Relaxed structures from a DFT study of the coincidence interface of Rh(111) with TiN(001)

They can include metastable forms and reference structures, such as a clean host or a free molecule. Learned potentials proposed many of the starting structures, and made any amorphous part.

A periodic cell (N44Rh96Ti44), relaxed in r2SCAN with the first 38 atoms held:
184
Lattice="-2.6874 9.3093 0 -10.7495 0 0 0.4083 1.3822 21.9983" pbc="T T T"
Rh -8.084 0.639 1.027
Rh -2.619 0.729 1.003
Rh -6.661 2.901 1.026
Rh -3.976 3.096 0.979
Rh -8.019 5.232 0.976
Rh -5.31 5.447 1.003
Rh -9.354 7.609 1
Rh -9.461 2.998 1.138
Rh -3.897 7.703 1.064
Rh -5.299 0.67 1.192
Rh -6.635 7.703 1.186
Rh -10.731 5.336 1.331
Rh -2.583 5.342 1.253
Rh -10.691 0.682 1.39
Rh -1.286 3.012 1.372
Rh -12.04 7.655 1.369
N -6.881 10.197 20.748
N -11.76 6.814 20.839
Ti -6.222 1.344 20.907
N -8.317 1.757 20.908
N -1.761 2.547 20.912
Ti -3.83 2.932 20.9
N -5.904 3.469 20.857
Ti -7.936 3.831 20.912
N -10.029 4.297 20.895
N -3.457 5.067 20.889
Ti -5.543 5.54 20.89
N -7.606 6.022 20.86
Ti -3.11 7.27 20.943
N -5.158 7.613 20.873
Ti -7.256 8.15 20.909
N -9.307 8.539 20.875
N -2.752 9.334 20.924
Ti -4.852 9.744 20.913
Ti -10.439 2.174 20.986
Ti -1.404 4.754 21.001
Ti -9.648 6.369 20.958
Ti -11.348 8.917 20.989
Rh -8.049 2.215 3.323
Rh -5.345 2.227 3.323
Rh -6.69 4.531 3.264
Rh -4.017 4.581 3.323
Rh -8.048 6.855 3.304
Rh -5.342 6.9 3.338
Rh -9.402 9.184 3.321
Rh -2.686 2.23 3.389
Rh -9.367 4.553 3.41
Rh -6.69 9.216 3.352
Rh -4.017 9.2 3.42
Rh -10.699 2.224 3.521
Rh -1.303 4.545 3.516
Rh -10.7 6.894 3.485
Rh -2.658 6.87 3.467
Rh -12.04 9.218 3.509
Rh -6.693 1.447 5.543
Rh -4.031 1.443 5.535
Rh -5.364 3.772 5.498
Rh -6.702 6.091 5.512
Rh -8.045 8.422 5.544
Rh -1.333 1.442 5.598
Rh -9.346 1.454 5.643
Rh -10.694 3.779 5.641
Rh -8.019 3.775 5.555
Rh -2.691 3.772 5.581
Rh -12.051 6.104 5.633
Rh -9.355 6.104 5.607
Rh -4.035 6.099 5.558
Rh -10.695 8.434 5.638
Rh -5.375 8.425 5.55
Rh -2.659 8.425 5.612
Rh -2.684 0.66 7.728
Rh -4.04 2.992 7.727
Rh -1.317 2.997 7.746
Rh -5.384 5.322 7.724
Rh -2.665 5.32 7.733
Rh -4.014 7.642 7.728
Rh -6.728 7.651 7.743
Rh -8.023 0.673 7.848
Rh -5.38 0.666 7.767
Rh 0.034 0.674 7.769
Rh -9.363 3.006 7.829
Rh -6.713 2.991 7.785
Rh -10.706 5.339 7.826
Rh -8.044 5.323 7.81
Rh -12.05 7.664 7.807
Rh -9.377 7.655 7.858
Rh -10.736 2.224 9.926
Rh -5.375 2.212 9.94
Rh -2.675 2.218 9.865
Rh -1.33 4.544 9.904
Rh -4.024 4.557 9.858
Rh -5.375 6.888 9.867
Rh -2.671 6.862 9.891
Rh -6.726 9.208 9.91
Rh -4.015 9.189 9.878
Rh -6.711 4.536 9.968
Rh -8.049 6.868 10.049
Rh -12.077 9.208 9.986
Rh -8.016 2.229 10.096
Rh -9.366 4.563 10.08
Rh -10.725 6.895 10.071
Rh -9.375 9.193 10.142
Rh -5.358 8.417 12.048
Rh -1.332 1.432 12.099
Rh -3.982 1.454 12.066
Rh -10.817 3.743 12.12
Rh -5.309 3.772 12.097
Rh -2.678 3.76 12.071
Rh -6.652 6.069 12.144
Rh -4.039 6.086 12.052
Rh -1.415 6.062 12.128
Rh -2.726 8.404 12.124
Rh -9.466 1.434 12.156
Rh -6.657 1.417 12.44
Rh -7.958 8.377 12.376
Rh -10.833 8.459 12.401
Rh -8.07 3.758 12.454
Rh -9.457 6.112 12.458
Ti -3.436 5.087 14.327
Ti -1.736 2.633 14.368
Ti -5.112 7.581 14.371
Ti -2.746 9.445 14.437
Ti -6.818 10.148 14.438
Ti -8.373 1.755 14.479
Ti -5.872 3.421 14.465
Ti -10.077 4.268 14.464
Ti -7.602 5.971 14.483
Ti -11.803 6.845 14.454
N -7.25 8.084 14.534
Ti -9.333 8.531 14.527
N -11.383 8.918 14.543
N -6.272 1.331 14.553
N -7.972 3.856 14.572
N -9.678 6.373 14.566
N -4.786 9.78 14.649
N -10.426 2.187 14.684
N -3.806 3.003 14.672
N -1.382 4.706 14.699
N -5.51 5.525 14.66
N -3.082 7.23 14.669
N -8.343 1.739 16.64
Ti -3.797 3.002 16.648
N -5.894 3.429 16.634
N -7.607 5.97 16.629
N -11.762 6.82 16.642
N -5.16 7.658 16.635
Ti -7.235 8.083 16.648
N -9.32 8.51 16.625
N -6.87 10.197 16.609
Ti -6.269 1.328 16.654
Ti -10.427 2.172 16.695
N -1.74 2.584 16.676
Ti -7.979 3.857 16.673
N -10.054 4.283 16.655
Ti -1.384 4.72 16.67
N -3.448 5.118 16.679
Ti -5.517 5.543 16.656
Ti -9.689 6.38 16.663
Ti -3.091 7.244 16.656
Ti -11.405 8.924 16.677
N -2.717 9.356 16.65
Ti -4.78 9.768 16.651
Ti -9.321 8.527 18.745
Ti -6.867 10.187 18.727
N -6.267 1.326 18.778
Ti -8.346 1.736 18.779
N -10.416 2.16 18.847
Ti -1.74 2.582 18.812
N -3.817 3.004 18.801
Ti -5.898 3.449 18.754
N -7.975 3.861 18.797
Ti -10.05 4.277 18.807
N -1.374 4.692 18.844
Ti -3.443 5.107 18.814
N -5.526 5.545 18.801
Ti -7.612 6.003 18.757
N -9.683 6.402 18.799
Ti -11.759 6.819 18.801
N -3.085 7.231 18.824
Ti -5.157 7.637 18.772
N -7.239 8.09 18.78
N -11.396 8.939 18.816
Ti -2.721 9.355 18.8
N -4.794 9.767 18.805

A periodic cell (N44Rh95Ti44), relaxed in r2SCAN with the first 38 atoms held:
183
Lattice="-2.6874 9.3093 0 -10.7495 0 0 0.4083 1.3822 21.9983" pbc="T T T"
Rh -8.084 0.639 1.027
Rh -2.619 0.729 1.003
Rh -6.661 2.901 1.026
Rh -3.976 3.096 0.979
Rh -8.019 5.232 0.976
Rh -5.31 5.447 1.003
Rh -9.354 7.609 1
Rh -9.461 2.998 1.138
Rh -3.897 7.703 1.064
Rh -5.299 0.67 1.192
Rh -6.635 7.703 1.186
Rh -10.731 5.336 1.331
Rh -2.583 5.342 1.253
Rh -10.691 0.682 1.39
Rh -1.286 3.012 1.372
Rh -12.04 7.655 1.369
N -6.881 10.197 20.748
N -11.76 6.814 20.839
Ti -6.222 1.344 20.907
N -8.317 1.757 20.908
N -1.761 2.547 20.912
Ti -3.83 2.932 20.9
N -5.904 3.469 20.857
Ti -7.936 3.831 20.912
N -10.029 4.297 20.895
N -3.457 5.067 20.889
Ti -5.543 5.54 20.89
N -7.606 6.022 20.86
Ti -3.11 7.27 20.943
N -5.158 7.613 20.873
Ti -7.256 8.15 20.909
N -9.307 8.539 20.875
N -2.752 9.334 20.924
Ti -4.852 9.744 20.913
Ti -10.439 2.174 20.986
Ti -1.404 4.754 21.001
Ti -9.648 6.369 20.958
Ti -11.348 8.917 20.989
Rh -8.075 2.185 3.334
Rh -5.371 2.195 3.34
Rh -6.717 4.502 3.283
Rh -4.039 4.552 3.331
Rh -8.073 6.821 3.312
Rh -9.428 9.152 3.322
Rh -2.707 2.2 3.394
Rh -9.396 4.516 3.436
Rh -5.369 6.868 3.354
Rh -6.717 9.185 3.365
Rh -4.038 9.172 3.424
Rh -10.729 2.194 3.543
Rh -1.328 4.514 3.533
Rh -2.68 6.842 3.476
Rh -10.729 6.861 3.504
Rh -12.069 9.188 3.528
Rh -5.393 3.724 5.517
Rh -6.738 6.051 5.541
Rh -6.727 1.398 5.556
Rh -4.061 1.398 5.559
Rh -1.369 1.396 5.625
Rh -8.053 3.722 5.59
Rh -2.724 3.724 5.602
Rh -9.395 6.055 5.629
Rh -4.066 6.054 5.575
Rh -8.081 8.378 5.554
Rh -5.405 8.386 5.567
Rh -2.695 8.381 5.633
Rh -9.385 1.406 5.673
Rh -10.74 3.726 5.683
Rh -12.087 6.056 5.658
Rh -10.733 8.387 5.66
Rh -5.421 5.255 7.743
Rh -5.418 0.605 7.793
Rh -2.725 0.603 7.772
Rh -0.014 0.616 7.813
Rh -6.75 2.923 7.808
Rh -4.078 2.923 7.762
Rh -1.373 2.926 7.803
Rh -8.093 5.26 7.837
Rh -2.705 5.255 7.767
Rh -12.096 7.605 7.84
Rh -6.768 7.593 7.758
Rh -4.053 7.585 7.756
Rh -8.069 0.612 7.878
Rh -9.415 2.94 7.877
Rh -10.761 5.272 7.871
Rh -9.421 7.593 7.877
Rh -4.072 4.465 9.887
Rh -5.421 6.815 9.875
Rh -2.719 6.786 9.925
Rh -4.07 9.127 9.932
Rh -10.813 2.136 10.009
Rh -5.399 2.114 10.007
Rh -2.753 2.121 9.979
Rh -1.399 4.449 9.967
Rh -6.76 4.458 9.966
Rh -12.129 9.138 10.028
Rh -6.775 9.159 9.963
Rh -8.063 2.154 10.125
Rh -9.422 4.486 10.112
Rh -10.775 6.826 10.1
Rh -8.095 6.805 10.064
Rh -9.41 9.128 10.154
Rh -5.415 8.315 12.032
Rh -5.385 3.691 12.072
Rh -6.694 5.974 12.142
Rh -4.096 5.998 12.078
Rh -9.543 1.341 12.203
Rh -10.893 3.655 12.164
Rh -2.774 3.664 12.161
Rh -1.476 5.965 12.172
Rh -2.773 8.298 12.195
Rh -1.468 1.284 12.293
Rh -6.638 1.336 12.445
Rh -7.97 8.301 12.364
Rh -10.869 8.385 12.406
Rh -8.128 3.674 12.454
Rh -9.503 6.038 12.464
Ti -3.418 5.136 14.404
Ti -5.1 7.6 14.358
Ti -4.12 0.931 14.498
N -6.247 1.352 14.527
Ti -8.355 1.778 14.473
Ti -1.684 2.694 14.453
N -3.787 3.022 14.538
Ti -5.887 3.459 14.451
Ti -10.044 4.288 14.484
Ti -7.603 6.003 14.469
Ti -11.776 6.854 14.463
N -7.246 8.124 14.492
Ti -9.326 8.564 14.512
N -11.364 8.937 14.545
Ti -2.707 9.469 14.48
N -4.764 9.857 14.474
N -7.958 3.88 14.568
N -5.506 5.555 14.644
N -9.664 6.396 14.569
N -3.065 7.273 14.639
N -10.388 2.215 14.692
N -1.354 4.749 14.698
Ti -6.257 1.346 16.631
N -8.325 1.757 16.637
Ti -3.794 3.038 16.639
N -5.88 3.452 16.617
N -3.439 5.143 16.649
Ti -5.517 5.579 16.645
N -7.598 5.995 16.624
N -11.75 6.843 16.641
Ti -3.082 7.272 16.65
N -5.151 7.693 16.603
Ti -7.221 8.111 16.613
N -9.306 8.531 16.618
N -2.708 9.38 16.638
Ti -4.771 9.79 16.625
N -6.853 10.223 16.551
Ti -10.408 2.194 16.704
N -1.73 2.61 16.651
Ti -7.963 3.87 16.675
N -10.037 4.304 16.658
Ti -1.365 4.749 16.681
Ti -9.674 6.401 16.666
Ti -11.388 8.939 16.676
Ti -5.89 3.463 18.742
Ti -9.312 8.535 18.744
Ti -6.859 10.207 18.688
N -6.26 1.337 18.767
Ti -8.335 1.746 18.778
N -10.409 2.17 18.845
Ti -1.738 2.59 18.79
N -3.813 3.014 18.78
N -7.968 3.872 18.796
Ti -10.043 4.288 18.806
N -1.369 4.703 18.841
Ti -3.442 5.114 18.794
N -5.522 5.557 18.793
Ti -7.604 6.013 18.756
N -9.676 6.414 18.798
Ti -11.755 6.832 18.801
N -3.082 7.243 18.814
Ti -5.153 7.65 18.759
N -7.233 8.1 18.764
N -11.389 8.948 18.813
Ti -2.72 9.367 18.784
N -4.789 9.78 18.775

A periodic cell (N44Rh95Ti44), relaxed in r2SCAN with the first 38 atoms held:
183
Lattice="-2.6874 9.3093 0 -10.7495 0 0 0.4083 1.3822 21.9983" pbc="T T T"
Rh -8.084 0.639 1.027
Rh -2.619 0.729 1.003
Rh -6.661 2.901 1.026
Rh -3.976 3.096 0.979
Rh -8.019 5.232 0.976
Rh -5.31 5.447 1.003
Rh -9.354 7.609 1
Rh -9.461 2.998 1.138
Rh -3.897 7.703 1.064
Rh -5.299 0.67 1.192
Rh -6.635 7.703 1.186
Rh -10.731 5.336 1.331
Rh -2.583 5.342 1.253
Rh -10.691 0.682 1.39
Rh -1.286 3.012 1.372
Rh -12.04 7.655 1.369
N -6.881 10.197 20.748
N -11.76 6.814 20.839
Ti -6.222 1.344 20.907
N -8.317 1.757 20.908
N -1.761 2.547 20.912
Ti -3.83 2.932 20.9
N -5.904 3.469 20.857
Ti -7.936 3.831 20.912
N -10.029 4.297 20.895
N -3.457 5.067 20.889
Ti -5.543 5.54 20.89
N -7.606 6.022 20.86
Ti -3.11 7.27 20.943
N -5.158 7.613 20.873
Ti -7.256 8.15 20.909
N -9.307 8.539 20.875
N -2.752 9.334 20.924
Ti -4.852 9.744 20.913
Ti -10.439 2.174 20.986
Ti -1.404 4.754 21.001
Ti -9.648 6.369 20.958
Ti -11.348 8.917 20.989
Rh -8.064 2.197 3.331
Rh -5.36 2.209 3.335
Rh -6.705 4.515 3.271
Rh -4.031 4.564 3.33
Rh -8.063 6.842 3.319
Rh -9.416 9.164 3.328
Rh -2.697 2.214 3.393
Rh -9.385 4.537 3.425
Rh -5.357 6.883 3.35
Rh -6.706 9.199 3.364
Rh -4.028 9.182 3.427
Rh -10.715 2.207 3.534
Rh -1.318 4.528 3.53
Rh -10.717 6.871 3.51
Rh -2.67 6.852 3.479
Rh -12.056 9.197 3.527
Rh -4.048 1.421 5.548
Rh -5.383 3.746 5.521
Rh -6.72 6.062 5.526
Rh -6.714 1.422 5.555
Rh -1.353 1.417 5.615
Rh -8.039 3.747 5.57
Rh -2.712 3.745 5.599
Rh -9.37 6.073 5.643
Rh -4.056 6.071 5.576
Rh -8.065 8.401 5.574
Rh -5.393 8.399 5.567
Rh -2.679 8.397 5.631
Rh -9.367 1.427 5.664
Rh -10.716 3.751 5.664
Rh -12.076 6.072 5.664
Rh -10.716 8.405 5.66
Rh -2.709 0.626 7.75
Rh -5.403 0.634 7.786
Rh 0.008 0.639 7.793
Rh -6.736 2.955 7.811
Rh -4.068 2.961 7.757
Rh -1.347 2.963 7.775
Rh -8.066 5.283 7.842
Rh -5.408 5.28 7.755
Rh -2.701 5.276 7.772
Rh -12.079 7.623 7.841
Rh -6.75 7.61 7.768
Rh -4.037 7.603 7.754
Rh -8.047 0.635 7.869
Rh -9.392 2.971 7.86
Rh -10.74 5.297 7.868
Rh -9.4 7.614 7.892
Rh -2.717 2.183 9.897
Rh -4.088 4.495 9.945
Rh -5.404 6.828 9.898
Rh -2.707 6.81 9.921
Rh -4.042 9.147 9.901
Rh -6.755 9.165 9.921
Rh -10.772 2.178 9.961
Rh -5.41 2.201 10
Rh -6.721 4.472 10.037
Rh -1.384 4.49 9.958
Rh -12.102 9.165 10.01
Rh -8.038 2.187 10.112
Rh -9.392 4.514 10.112
Rh -10.75 6.848 10.094
Rh -8.061 6.811 10.106
Rh -9.396 9.157 10.157
Rh -4.024 1.402 12.049
Rh -4.06 6.046 12.08
Rh -5.383 8.379 12.06
Rh -9.496 1.38 12.178
Rh -1.369 1.379 12.155
Rh -10.87 3.688 12.163
Rh -2.744 3.696 12.152
Rh -6.624 5.959 12.195
Rh -1.45 6.017 12.161
Rh -2.752 8.346 12.158
Rh -6.657 1.382 12.426
Rh -7.961 8.312 12.393
Rh -10.853 8.419 12.409
Rh -8.092 3.706 12.453
Rh -9.479 6.072 12.463
Ti -1.699 2.65 14.437
Ti -3.383 5.141 14.381
Ti -5.104 7.611 14.375
Ti -2.724 9.45 14.449
Ti -6.815 10.161 14.429
N -6.265 1.353 14.526
Ti -8.362 1.772 14.47
N -3.806 3.048 14.525
Ti -5.844 3.462 14.528
Ti -10.066 4.279 14.466
N -5.509 5.523 14.517
Ti -7.622 5.995 14.485
Ti -11.771 6.858 14.468
N -7.247 8.1 14.525
Ti -9.333 8.557 14.521
N -11.371 8.933 14.548
N -7.961 3.864 14.554
N -9.672 6.387 14.571
N -4.772 9.8 14.623
N -10.403 2.195 14.685
N -1.35 4.73 14.701
N -3.065 7.266 14.66
Ti -6.259 1.339 16.63
N -8.332 1.751 16.638
Ti -3.787 3.014 16.63
N -5.884 3.444 16.583
Ti -7.974 3.866 16.65
N -3.442 5.133 16.647
Ti -5.511 5.563 16.635
N -7.598 5.982 16.616
N -11.752 6.836 16.643
N -5.155 7.669 16.615
Ti -7.232 8.103 16.639
N -9.312 8.526 16.622
Ti -4.774 9.775 16.642
N -6.861 10.218 16.587
Ti -10.415 2.18 16.698
N -1.734 2.597 16.651
N -10.042 4.293 16.657
Ti -1.374 4.738 16.678
Ti -9.68 6.39 16.67
Ti -3.081 7.262 16.654
Ti -11.395 8.938 16.681
N -2.71 9.369 16.65
Ti -5.89 3.46 18.711
Ti -7.608 6.009 18.748
Ti -9.316 8.534 18.744
Ti -6.862 10.196 18.715
N -6.262 1.332 18.767
Ti -8.339 1.741 18.779
N -10.411 2.165 18.845
Ti -1.742 2.588 18.794
N -3.815 3.011 18.777
N -7.971 3.868 18.788
Ti -10.046 4.282 18.807
N -1.37 4.698 18.841
Ti -3.443 5.111 18.794
N -5.523 5.552 18.778
N -9.678 6.408 18.8
Ti -11.755 6.824 18.801
N -3.083 7.238 18.819
Ti -5.155 7.639 18.758
N -7.235 8.096 18.772
N -11.391 8.946 18.816
Ti -2.719 9.363 18.798
N -4.791 9.773 18.796

A periodic cell (N44Rh95Ti44), relaxed in r2SCAN with the first 38 atoms held:
183
Lattice="-2.6874 9.3093 0 -10.7495 0 0 0.4083 1.3822 21.9983" pbc="T T T"
Rh -8.084 0.639 1.027
Rh -2.619 0.729 1.003
Rh -6.661 2.901 1.026
Rh -3.976 3.096 0.979
Rh -8.019 5.232 0.976
Rh -5.31 5.447 1.003
Rh -9.354 7.609 1
Rh -9.461 2.998 1.138
Rh -3.897 7.703 1.064
Rh -5.299 0.67 1.192
Rh -6.635 7.703 1.186
Rh -10.731 5.336 1.331
Rh -2.583 5.342 1.253
Rh -10.691 0.682 1.39
Rh -1.286 3.012 1.372
Rh -12.04 7.655 1.369
N -6.881 10.197 20.748
N -11.76 6.814 20.839
Ti -6.222 1.344 20.907
N -8.317 1.757 20.908
N -1.761 2.547 20.912
Ti -3.83 2.932 20.9
N -5.904 3.469 20.857
Ti -7.936 3.831 20.912
N -10.029 4.297 20.895
N -3.457 5.067 20.889
Ti -5.543 5.54 20.89
N -7.606 6.022 20.86
Ti -3.11 7.27 20.943
N -5.158 7.613 20.873
Ti -7.256 8.15 20.909
N -9.307 8.539 20.875
N -2.752 9.334 20.924
Ti -4.852 9.744 20.913
Ti -10.439 2.174 20.986
Ti -1.404 4.754 21.001
Ti -9.648 6.369 20.958
Ti -11.348 8.917 20.989
Rh -8.074 2.185 3.339
Rh -5.372 2.2 3.344
Rh -6.714 4.502 3.279
Rh -4.039 4.556 3.334
Rh -8.073 6.829 3.304
Rh -9.428 9.16 3.326
Rh -2.706 2.204 3.393
Rh -9.395 4.524 3.423
Rh -5.368 6.874 3.351
Rh -6.716 9.189 3.366
Rh -4.04 9.175 3.426
Rh -10.727 2.196 3.543
Rh -1.326 4.521 3.527
Rh -2.681 6.848 3.474
Rh -10.729 6.869 3.501
Rh -12.07 9.193 3.533
Rh -4.061 1.404 5.55
Rh -5.397 3.738 5.528
Rh -6.739 6.052 5.52
Rh -6.729 1.401 5.567
Rh -1.369 1.402 5.624
Rh -8.064 3.731 5.572
Rh -2.72 3.734 5.595
Rh -9.394 6.064 5.622
Rh -4.067 6.068 5.575
Rh -8.079 8.38 5.556
Rh -5.408 8.388 5.574
Rh -2.697 8.386 5.636
Rh -9.393 1.406 5.691
Rh -10.735 3.74 5.666
Rh -12.088 6.065 5.654
Rh -10.735 8.392 5.662
Rh -4.074 2.931 7.739
Rh -5.425 5.273 7.737
Rh -5.411 0.603 7.783
Rh -2.72 0.602 7.768
Rh -0.026 0.616 7.827
Rh -6.761 2.934 7.789
Rh -1.363 2.94 7.789
Rh -8.092 5.272 7.819
Rh -2.707 5.271 7.76
Rh -12.098 7.617 7.846
Rh -6.767 7.6 7.772
Rh -4.059 7.595 7.768
Rh -8.07 0.618 7.885
Rh -9.418 2.952 7.871
Rh -10.759 5.285 7.86
Rh -9.419 7.6 7.88
Rh -5.438 2.15 9.917
Rh -2.721 2.135 9.921
Rh -4.078 4.487 9.864
Rh -1.389 4.472 9.947
Rh -5.43 6.84 9.918
Rh -2.734 6.805 9.93
Rh -10.811 2.141 10.006
Rh -6.766 4.473 9.956
Rh -6.745 9.124 9.983
Rh -4.087 9.112 9.993
Rh -12.139 9.152 10.044
Rh -8.077 2.164 10.131
Rh -9.424 4.505 10.11
Rh -10.774 6.843 10.102
Rh -8.088 6.816 10.081
Rh -9.421 9.134 10.155
Rh -4.094 1.414 12.015
Rh -5.381 3.698 12.08
Rh -2.76 3.689 12.128
Rh -6.689 5.977 12.117
Rh -4.11 6.03 12.051
Rh -9.569 1.359 12.213
Rh -10.905 3.659 12.164
Rh -1.481 5.986 12.163
Rh -2.866 8.275 12.204
Rh -1.516 1.264 12.343
Rh -6.715 1.318 12.429
Rh -8.131 3.694 12.447
Rh -7.76 8.311 12.441
Rh -10.94 8.391 12.413
Rh -9.49 6.081 12.464
Ti -5.096 7.591 14.1
Ti -5.865 3.438 14.449
Ti -3.428 5.138 14.396
N -6.254 1.346 14.536
Ti -8.351 1.78 14.491
Ti -1.697 2.707 14.475
Ti -10.04 4.285 14.476
Ti -7.581 5.995 14.49
Ti -11.763 6.835 14.461
N -7.184 8.1 14.488
Ti -9.316 8.555 14.476
N -11.359 8.926 14.533
Ti -2.718 9.455 14.48
N -4.77 9.809 14.456
Ti -6.806 10.202 14.459
N -3.789 3.035 14.639
N -7.95 3.878 14.565
N -5.494 5.576 14.641
N -9.657 6.394 14.561
N -3.082 7.277 14.612
N -10.388 2.209 14.678
N -1.355 4.742 14.692
Ti -6.252 1.327 16.642
N -8.323 1.752 16.637
Ti -3.796 3.031 16.644
N -5.881 3.452 16.623
Ti -5.507 5.593 16.637
N -7.59 5.989 16.621
N -11.752 6.842 16.632
Ti -3.095 7.281 16.629
N -5.145 7.687 16.618
Ti -7.199 8.104 16.617
N -9.299 8.525 16.602
N -2.706 9.375 16.632
Ti -4.775 9.772 16.632
N -6.851 10.22 16.587
Ti -10.409 2.181 16.697
N -1.727 2.604 16.65
Ti -7.956 3.872 16.672
N -10.034 4.301 16.654
Ti -1.366 4.754 16.683
N -3.436 5.144 16.656
Ti -9.664 6.408 16.658
Ti -11.388 8.929 16.664
Ti -5.888 3.456 18.746
Ti -7.602 6.012 18.749
Ti -9.311 8.539 18.74
Ti -6.854 10.195 18.706
N -6.259 1.335 18.771
Ti -8.336 1.746 18.773
N -10.408 2.169 18.84
Ti -1.736 2.591 18.787
N -3.812 3.014 18.791
N -7.966 3.87 18.795
Ti -10.042 4.285 18.802
N -1.367 4.702 18.839
Ti -3.441 5.123 18.8
N -5.519 5.557 18.794
N -9.675 6.412 18.793
Ti -11.752 6.826 18.796
N -3.081 7.242 18.809
Ti -5.15 7.649 18.773
N -7.23 8.098 18.762
N -11.387 8.946 18.807
Ti -2.719 9.36 18.778
N -4.787 9.775 18.778

A periodic cell (N44Rh97Ti44), relaxed in r2SCAN with the first 38 atoms held:
185
Lattice="-2.6874 9.3093 0 -10.7495 0 0 0.4083 1.3822 21.9983" pbc="T T T"
Rh -8.084 0.639 1.027
Rh -2.619 0.729 1.003
Rh -6.661 2.901 1.026
Rh -3.976 3.096 0.979
Rh -8.019 5.232 0.976
Rh -5.31 5.447 1.003
Rh -9.354 7.609 1
Rh -9.461 2.998 1.138
Rh -3.897 7.703 1.064
Rh -5.299 0.67 1.192
Rh -6.635 7.703 1.186
Rh -10.731 5.336 1.331
Rh -2.583 5.342 1.253
Rh -10.691 0.682 1.39
Rh -1.286 3.012 1.372
Rh -12.04 7.655 1.369
N -6.881 10.197 20.748
N -11.76 6.814 20.839
Ti -6.222 1.344 20.907
N -8.317 1.757 20.908
N -1.761 2.547 20.912
Ti -3.83 2.932 20.9
N -5.904 3.469 20.857
Ti -7.936 3.831 20.912
N -10.029 4.297 20.895
N -3.457 5.067 20.889
Ti -5.543 5.54 20.89
N -7.606 6.022 20.86
Ti -3.11 7.27 20.943
N -5.158 7.613 20.873
Ti -7.256 8.15 20.909
N -9.307 8.539 20.875
N -2.752 9.334 20.924
Ti -4.852 9.744 20.913
Ti -10.439 2.174 20.986
Ti -1.404 4.754 21.001
Ti -9.648 6.369 20.958
Ti -11.348 8.917 20.989
Rh -6.678 4.542 3.246
Rh -8.042 2.227 3.298
Rh -5.332 2.241 3.296
Rh -4.01 4.591 3.306
Rh -8.037 6.863 3.288
Rh -5.331 6.91 3.322
Rh -9.394 9.191 3.295
Rh -6.677 9.228 3.33
Rh -2.677 2.243 3.362
Rh -9.355 4.558 3.379
Rh -2.655 6.878 3.449
Rh -4.015 9.21 3.393
Rh -10.7 2.237 3.486
Rh -1.296 4.557 3.495
Rh -10.689 6.902 3.455
Rh -12.032 9.231 3.476
Rh -6.677 1.471 5.483
Rh -4.012 1.467 5.485
Rh -8.002 3.788 5.512
Rh -5.348 3.787 5.468
Rh -2.682 3.789 5.545
Rh -6.683 6.101 5.479
Rh -4.023 6.112 5.532
Rh -8.024 8.44 5.495
Rh -5.36 8.441 5.518
Rh -9.338 1.477 5.575
Rh -1.323 1.461 5.559
Rh -10.681 3.791 5.596
Rh -12.041 6.113 5.596
Rh -9.338 6.109 5.551
Rh -10.689 8.45 5.574
Rh -2.65 8.44 5.57
Rh -8.039 0.71 7.721
Rh -5.324 0.699 7.673
Rh -2.664 0.691 7.685
Rh 0.049 0.706 7.707
Rh -6.691 3.009 7.743
Rh -4.013 3.019 7.686
Rh -1.305 3.022 7.705
Rh -8.029 5.315 7.735
Rh -5.36 5.331 7.687
Rh -2.65 5.34 7.698
Rh -12.037 7.694 7.742
Rh -9.355 7.671 7.735
Rh -6.703 7.673 7.693
Rh -3.998 7.668 7.676
Rh -9.349 3.022 7.772
Rh -10.677 5.335 7.754
Rh -2.654 2.249 9.831
Rh -3.996 4.579 9.831
Rh -5.343 6.888 9.803
Rh -2.649 6.89 9.838
Rh -3.985 9.231 9.793
Rh -9.36 9.382 9.75
Rh -10.723 2.256 9.871
Rh -5.332 2.26 9.899
Rh -6.684 4.556 9.942
Rh -1.31 4.577 9.87
Rh -7.954 6.837 9.876
Rh -10.764 6.865 9.879
Rh -6.724 9.211 9.93
Rh -8.01 2.28 10.048
Rh -12.019 9.236 9.973
Rh -9.344 4.603 10.09
Rh -9.343 8.005 11.661
Rh -5.195 8.376 11.903
Rh -3.932 1.544 12.009
Rh -4.001 6.085 12.039
Rh -2.772 8.422 11.974
Rh -1.329 1.438 12.064
Rh -9.48 1.55 12.079
Rh -10.845 3.723 12.082
Rh -5.27 3.79 12.091
Rh -2.653 3.812 12.063
Rh -12.073 6.147 12.069
Rh -6.672 6.095 12.103
Rh -6.575 1.321 12.469
Rh -7.942 3.659 12.482
Rh -9.413 5.753 12.536
Rh -7.396 8.56 12.825
Rh -11.245 8.66 12.808
Ti -1.739 2.625 14.327
Ti -3.456 5.066 14.309
Ti -8.363 1.761 14.52
Ti -5.881 3.42 14.475
Ti -10.099 4.229 14.545
Ti -7.607 5.913 14.505
Ti -5.109 7.544 14.488
Ti -2.795 9.451 14.549
Ti -4.128 0.957 14.62
N -6.282 1.329 14.59
N -7.972 3.825 14.602
N -9.681 6.393 14.613
Ti -11.821 6.776 14.556
N -10.441 2.165 14.702
N -3.808 2.99 14.699
N -1.394 4.698 14.722
N -5.512 5.518 14.692
N -3.101 7.21 14.69
N -7.23 8.036 14.707
Ti -9.33 8.476 14.652
N -11.422 8.938 14.734
N -4.798 9.795 14.681
Ti -6.276 1.33 16.69
N -8.35 1.74 16.674
Ti -10.435 2.171 16.733
N -1.745 2.581 16.71
Ti -3.796 3.039 16.702
N -5.898 3.422 16.656
Ti -7.972 3.845 16.71
N -10.06 4.269 16.68
Ti -1.395 4.691 16.71
N -3.452 5.111 16.703
Ti -5.522 5.523 16.696
N -7.611 5.948 16.664
Ti -9.695 6.356 16.698
N -11.769 6.799 16.684
Ti -3.101 7.215 16.703
N -5.155 7.646 16.661
Ti -7.222 8.049 16.688
N -9.323 8.499 16.689
Ti -11.426 8.929 16.716
N -2.735 9.353 16.685
Ti -4.785 9.777 16.702
N -6.875 10.204 16.668
Ti -6.865 10.195 18.742
N -6.273 1.325 18.8
Ti -8.348 1.743 18.807
Ti -1.739 2.581 18.833
N -3.819 3.002 18.819
Ti -5.903 3.449 18.774
N -7.977 3.857 18.816
Ti -10.051 4.275 18.82
Ti -3.445 5.104 18.834
N -5.528 5.539 18.821
Ti -7.615 5.984 18.786
N -9.685 6.395 18.826
Ti -11.766 6.807 18.817
N -3.087 7.226 18.845
Ti -5.153 7.625 18.788
N -7.243 8.083 18.8
Ti -9.326 8.516 18.774
N -11.4 8.936 18.838
Ti -2.73 9.353 18.816
N -4.795 9.766 18.827
N -10.419 2.159 18.868
N -1.377 4.688 18.863
